Relaxed surfaces of GaNi2Zn2Cu (P4/mmm)

Miller indices refer to the conventional cell with roughly a = 2.9 Å, c = 8.7 Å. A slab's termination, or an adsorbate's site, needn't be the most stable one. Unless it was free, the lattice is the bulk crystal's, which may come from another functional.

A (103) slab (4 Cu, 4 Ga, 8 Ni and 8 Zn atoms), relaxed in r2SCAN:
24
Lattice="2.8506 0 0 0 12.3078 0 0 0 20.3946" pbc="T T F"
Zn 1.425 2.994 6.879
Zn 1.425 7.317 7.045
Cu 0 5.158 7.05
Ga 1.425 11.364 7.084
Ni 0 1.006 7.342
Ni 0 9.374 7.316
Cu 0 3.204 8.996
Zn 1.425 5.3 9.074
Ni 0 7.36 9.178
Ga 1.425 9.387 9.229
Zn 1.425 1.122 9.313
Ni 0 11.38 9.299
Zn 1.425 3.263 11.082
Ni 0 5.313 11.096
Ga 1.425 7.306 11.165
Ni 0 9.333 11.216
Zn 1.425 11.393 11.321
Cu 0 1.181 11.399
Ni 0 3.379 13.052
Ni 0 7.319 13.079
Ga 1.425 5.329 13.31
Zn 1.425 9.376 13.349
Cu 0 11.535 13.344
Zn 1.425 1.391 13.516

A (103) slab with H added as an adsorbate (8 Cu, 8 Ga, 1 H, 16 Ni and 16 Zn atoms), relaxed in r2SCAN with the first 24 atoms held:
49
Lattice="5.7012 0 0 0 12.3078 0 0 0 20.3946" pbc="T T F"
Zn 1.425 2.994 5.629
Zn 4.276 2.994 5.629
Cu 0 5.158 5.8
Cu 2.851 5.158 5.8
Zn 1.425 7.317 5.795
Zn 4.276 7.317 5.795
Ga 1.425 11.364 5.834
Ga 4.276 11.364 5.834
Ni 0 1.006 6.092
Ni 2.851 1.006 6.092
Ni 0 9.374 6.066
Ni 2.851 9.374 6.066
Cu 0 3.204 7.746
Cu 2.851 3.204 7.746
Zn 1.425 5.3 7.824
Zn 4.276 5.3 7.824
Ni 0 7.36 7.928
Ni 2.851 7.36 7.928
Ga 1.425 9.387 7.979
Ga 4.276 9.387 7.979
Ni 0 11.38 8.049
Ni 2.851 11.38 8.049
Zn 1.425 1.122 8.063
Zn 4.276 1.122 8.063
Zn 1.425 3.263 9.806
Ni 0.007 5.304 9.846
Ni 2.843 5.304 9.846
Zn 4.276 3.263 9.893
Ga 1.425 7.317 9.912
Ga 4.276 7.301 9.9
Ni 2.851 9.339 9.969
Ni 5.701 9.339 9.969
Cu 0.009 1.181 10.124
Cu 2.841 1.181 10.124
Zn 1.425 11.388 10.065
Zn 4.276 11.398 10.059
Ni 2.878 7.327 11.825
Ni 5.674 7.327 11.825
Ni 0.09 3.378 11.854
Ni 2.761 3.378 11.854
Ga 4.276 5.299 12.038
Ga 1.425 5.408 12.015
Zn 1.425 9.359 12.096
Zn 4.276 9.377 12.1
Cu 2.868 11.504 12.088
Cu 5.684 11.504 12.088
Zn 1.425 1.255 12.239
Zn 4.276 1.383 12.211
H 1.425 3.063 12.803

A (103) slab with H added as an adsorbate (8 Cu, 8 Ga, 1 H, 16 Ni and 16 Zn atoms), relaxed in r2SCAN with the first 24 atoms held:
49
Lattice="5.7012 0 0 0 12.3078 0 0 0 20.3946" pbc="T T F"
Zn 1.425 2.994 5.629
Zn 4.276 2.994 5.629
Cu 0 5.158 5.8
Cu 2.851 5.158 5.8
Zn 1.425 7.317 5.795
Zn 4.276 7.317 5.795
Ga 1.425 11.364 5.834
Ga 4.276 11.364 5.834
Ni 0 1.006 6.092
Ni 2.851 1.006 6.092
Ni 0 9.374 6.066
Ni 2.851 9.374 6.066
Cu 0 3.204 7.746
Cu 2.851 3.204 7.746
Zn 1.425 5.3 7.824
Zn 4.276 5.3 7.824
Ni 0 7.36 7.928
Ni 2.851 7.36 7.928
Ga 1.425 9.387 7.979
Ga 4.276 9.387 7.979
Ni 0 11.38 8.049
Ni 2.851 11.38 8.049
Zn 1.425 1.122 8.063
Zn 4.276 1.122 8.063
Zn 1.425 3.25 9.835
Zn 4.276 3.228 9.822
Ni 2.857 5.293 9.841
Ni 5.694 5.293 9.841
Ga 1.425 7.276 9.896
Ga 4.276 7.3 9.909
Ni 0.022 9.321 9.969
Ni 2.828 9.321 9.969
Zn 1.425 11.378 10.033
Cu 0.011 1.138 10.15
Cu 2.839 1.138 10.15
Zn 4.276 11.364 10.12
Ni 2.878 3.37 11.799
Ni 5.673 3.37 11.799
Ni 0.014 7.284 11.816
Ni 2.837 7.284 11.816
Ga 1.425 5.292 12.052
Ga 4.276 5.324 12.054
Zn 1.425 9.304 12.127
Zn 4.276 9.325 12.061
Cu 0.036 11.505 12.134
Cu 2.814 11.505 12.134
Zn 1.425 1.444 12.231
Zn 4.276 1.353 12.244
H 1.425 10.987 13.011

A (103) slab with H added as an adsorbate (8 Cu, 8 Ga, 1 H, 16 Ni and 16 Zn atoms), relaxed in r2SCAN with the first 24 atoms held:
49
Lattice="5.7012 0 0 0 12.3078 0 0 0 20.3946" pbc="T T F"
Zn 1.425 2.994 5.629
Zn 4.276 2.994 5.629
Cu 0 5.158 5.8
Cu 2.851 5.158 5.8
Zn 1.425 7.317 5.795
Zn 4.276 7.317 5.795
Ga 1.425 11.364 5.834
Ga 4.276 11.364 5.834
Ni 0 1.006 6.092
Ni 2.851 1.006 6.092
Ni 0 9.374 6.066
Ni 2.851 9.374 6.066
Cu 0 3.204 7.746
Cu 2.851 3.204 7.746
Zn 1.425 5.3 7.824
Zn 4.276 5.3 7.824
Ni 0 7.36 7.928
Ni 2.851 7.36 7.928
Ga 1.425 9.387 7.979
Ga 4.276 9.387 7.979
Ni 0 11.38 8.049
Ni 2.851 11.38 8.049
Zn 1.425 1.122 8.063
Zn 4.276 1.122 8.063
Zn 1.425 3.269 9.837
Zn 4.276 3.277 9.807
Ni 0.001 5.338 9.853
Ni 2.85 5.337 9.852
Ga 1.426 7.317 9.88
Ga 4.275 7.324 9.979
Ni 0.006 9.335 9.956
Ni 2.844 9.336 9.957
Cu 2.852 1.182 10.138
Cu 5.7 1.182 10.138
Zn 1.425 11.399 10.066
Zn 4.276 11.394 10.064
Ni 2.898 3.327 11.799
Ni 5.654 3.328 11.798
Ni 0.108 7.277 11.882
Ni 2.743 7.277 11.882
Ga 1.425 5.199 11.991
Ga 4.276 5.321 12.043
Zn 4.276 9.344 12.055
Zn 1.425 9.433 12.088
Cu 2.857 11.515 12.091
Cu 5.694 11.516 12.092
Zn 4.276 1.33 12.264
Zn 1.425 1.368 12.251
H 1.426 7.662 12.855

A (103) slab with CH3 added as an adsorbate (1 C, 8 Cu, 8 Ga, 3 H, 16 Ni and 16 Zn atoms), relaxed in r2SCAN with the first 24 atoms held:
52
Lattice="5.7012 0 0 0 12.3078 0 0 0 20.3946" pbc="T T F"
Zn 1.425 2.994 5.629
Zn 4.276 2.994 5.629
Cu 0 5.158 5.8
Cu 2.851 5.158 5.8
Zn 1.425 7.317 5.795
Zn 4.276 7.317 5.795
Ga 1.425 11.364 5.834
Ga 4.276 11.364 5.834
Ni 0 1.006 6.092
Ni 2.851 1.006 6.092
Ni 0 9.374 6.066
Ni 2.851 9.374 6.066
Cu 0 3.204 7.746
Cu 2.851 3.204 7.746
Zn 1.425 5.3 7.824
Zn 4.276 5.3 7.824
Ni 0 7.36 7.928
Ni 2.851 7.36 7.928
Ga 1.425 9.387 7.979
Ga 4.276 9.387 7.979
Ni 0 11.38 8.049
Ni 2.851 11.38 8.049
Zn 1.425 1.122 8.063
Zn 4.276 1.122 8.063
Zn 1.425 3.256 9.83
Zn 4.276 3.271 9.802
Ni 2.855 5.343 9.847
Ni 5.696 5.343 9.847
Ga 1.425 7.315 9.915
Ni 0.009 9.327 9.948
Ni 2.841 9.327 9.948
Ga 4.276 7.323 10.029
Zn 4.276 11.385 10.048
Cu 2.858 1.17 10.141
Cu 5.693 1.17 10.141
Zn 1.425 11.393 10.064
Ni 2.906 3.269 11.799
Ni 5.646 3.269 11.799
Ga 1.425 5.126 11.91
Ga 4.276 5.266 12.01
Ni 0.12 7.227 11.952
Ni 2.73 7.227 11.952
Zn 4.276 9.339 12.009
Zn 1.425 9.405 12.042
Cu 2.866 11.488 12.082
Cu 5.686 11.488 12.082
Zn 1.425 1.319 12.255
Zn 4.276 1.282 12.284
C 1.425 7.754 13.62
H 0.544 7.205 13.993
H 2.306 7.205 13.993
H 1.425 8.714 14.152

A (103) slab with CH3 added as an adsorbate (1 C, 8 Cu, 8 Ga, 3 H, 16 Ni and 16 Zn atoms), relaxed in r2SCAN with the first 24 atoms held:
52
Lattice="5.7012 0 0 0 12.3078 0 0 0 20.3946" pbc="T T F"
Zn 1.425 2.994 5.629
Zn 4.276 2.994 5.629
Cu 0 5.158 5.8
Cu 2.851 5.158 5.8
Zn 1.425 7.317 5.795
Zn 4.276 7.317 5.795
Ga 1.425 11.364 5.834
Ga 4.276 11.364 5.834
Ni 0 1.006 6.092
Ni 2.851 1.006 6.092
Ni 0 9.374 6.066
Ni 2.851 9.374 6.066
Cu 0 3.204 7.746
Cu 2.851 3.204 7.746
Zn 1.425 5.3 7.824
Zn 4.276 5.3 7.824
Ni 0 7.36 7.928
Ni 2.851 7.36 7.928
Ga 1.425 9.387 7.979
Ga 4.276 9.387 7.979
Ni 0 11.38 8.049
Ni 2.851 11.38 8.049
Zn 1.425 1.122 8.063
Zn 4.276 1.122 8.063
Zn 1.425 3.233 9.839
Zn 4.276 3.208 9.817
Ni 2.86 5.276 9.842
Ni 5.691 5.276 9.842
Ga 1.425 7.255 9.888
Ga 4.276 7.282 9.9
Ni 0.027 9.302 9.962
Ni 2.823 9.302 9.962
Zn 1.425 11.36 10.047
Cu 0.007 1.11 10.145
Cu 2.844 1.11 10.145
Zn 4.276 11.343 10.159
Ni 2.893 3.388 11.796
Ni 5.658 3.388 11.796
Ni 0.018 7.28 11.805
Ni 2.833 7.28 11.805
Zn 4.276 9.306 12.014
Ga 1.425 5.292 12.054
Ga 4.276 5.339 12.067
Zn 1.425 9.318 12.101
Zn 4.276 1.364 12.222
Zn 1.425 1.489 12.185
Cu 0.073 11.515 12.161
Cu 2.777 11.515 12.161
C 1.425 10.859 13.824
H 0.55 11.393 14.227
H 2.301 11.393 14.227
H 1.425 9.881 14.315

A (103) slab with CH3 added as an adsorbate (1 C, 8 Cu, 8 Ga, 3 H, 16 Ni and 16 Zn atoms), relaxed in r2SCAN with the first 24 atoms held:
52
Lattice="5.7012 0 0 0 12.3078 0 0 0 20.3946" pbc="T T F"
Zn 1.425 2.994 5.629
Zn 4.276 2.994 5.629
Cu 0 5.158 5.8
Cu 2.851 5.158 5.8
Zn 1.425 7.317 5.795
Zn 4.276 7.317 5.795
Ga 1.425 11.364 5.834
Ga 4.276 11.364 5.834
Ni 0 1.006 6.092
Ni 2.851 1.006 6.092
Ni 0 9.374 6.066
Ni 2.851 9.374 6.066
Cu 0 3.204 7.746
Cu 2.851 3.204 7.746
Zn 1.425 5.3 7.824
Zn 4.276 5.3 7.824
Ni 0 7.36 7.928
Ni 2.851 7.36 7.928
Ga 1.425 9.387 7.979
Ga 4.276 9.387 7.979
Ni 0 11.38 8.049
Ni 2.851 11.38 8.049
Zn 1.425 1.122 8.063
Zn 4.276 1.122 8.063
Zn 1.425 3.308 9.802
Zn 4.276 3.277 9.828
Ni 2.854 5.34 9.844
Ni 5.698 5.34 9.845
Ga 1.426 7.325 9.911
Ga 4.276 7.337 9.902
Ni 2.854 9.374 9.968
Ni 5.698 9.373 9.966
Cu 0.043 1.201 10.136
Cu 2.808 1.2 10.136
Zn 1.425 11.406 10.055
Zn 4.277 11.441 10.162
Ni 0.031 3.407 11.781
Ni 2.82 3.407 11.781
Ni 2.875 7.313 11.827
Ni 5.678 7.313 11.827
Ga 4.276 5.317 12.042
Zn 1.426 9.291 12.019
Ga 1.426 5.359 12.07
Zn 4.277 9.393 12.072
Zn 4.276 1.451 12.166
Cu 0.062 11.566 12.169
Cu 2.79 11.564 12.168
Zn 1.425 1.444 12.296
C 1.423 12.02 13.88
H 0.551 11.459 14.248
H 2.297 11.461 14.244
H 1.423 0.66 14.43

A (103) slab with CH3 added as an adsorbate (1 C, 8 Cu, 8 Ga, 3 H, 16 Ni and 16 Zn atoms), relaxed in r2SCAN with the first 24 atoms held:
52
Lattice="5.7012 0 0 0 12.3078 0 0 0 20.3946" pbc="T T F"
Zn 1.425 2.994 5.629
Zn 4.276 2.994 5.629
Cu 0 5.158 5.8
Cu 2.851 5.158 5.8
Zn 1.425 7.317 5.795
Zn 4.276 7.317 5.795
Ga 1.425 11.364 5.834
Ga 4.276 11.364 5.834
Ni 0 1.006 6.092
Ni 2.851 1.006 6.092
Ni 0 9.374 6.066
Ni 2.851 9.374 6.066
Cu 0 3.204 7.746
Cu 2.851 3.204 7.746
Zn 1.425 5.3 7.824
Zn 4.276 5.3 7.824
Ni 0 7.36 7.928
Ni 2.851 7.36 7.928
Ga 1.425 9.387 7.979
Ga 4.276 9.387 7.979
Ni 0 11.38 8.049
Ni 2.851 11.38 8.049
Zn 1.425 1.122 8.063
Zn 4.276 1.122 8.063
Zn 1.424 3.267 9.823
Zn 4.277 3.267 9.823
Ni 2.851 5.322 9.831
Ni 0 5.346 9.883
Ga 1.398 7.315 9.93
Ga 4.303 7.315 9.93
Ni 2.851 9.303 9.964
Ni 0 9.361 9.956
Cu 0 1.176 10.13
Cu 2.851 1.17 10.14
Zn 1.436 11.393 10.06
Zn 4.265 11.393 10.06
Ni 0 3.279 11.803
Ni 2.851 3.263 11.799
Ni 2.851 7.215 11.787
Ga 1.439 5.211 12.001
Ga 4.262 5.211 12.001
Ni 0 7.231 11.996
Zn 1.438 9.314 12.051
Zn 4.263 9.314 12.051
Cu 0 11.459 12.059
Cu 2.851 11.451 12.107
Zn 1.419 1.287 12.258
Zn 4.283 1.287 12.258
C 0 7.941 13.884
H 0.877 8.489 14.241
H 4.824 8.489 14.241
H 0 6.972 14.387
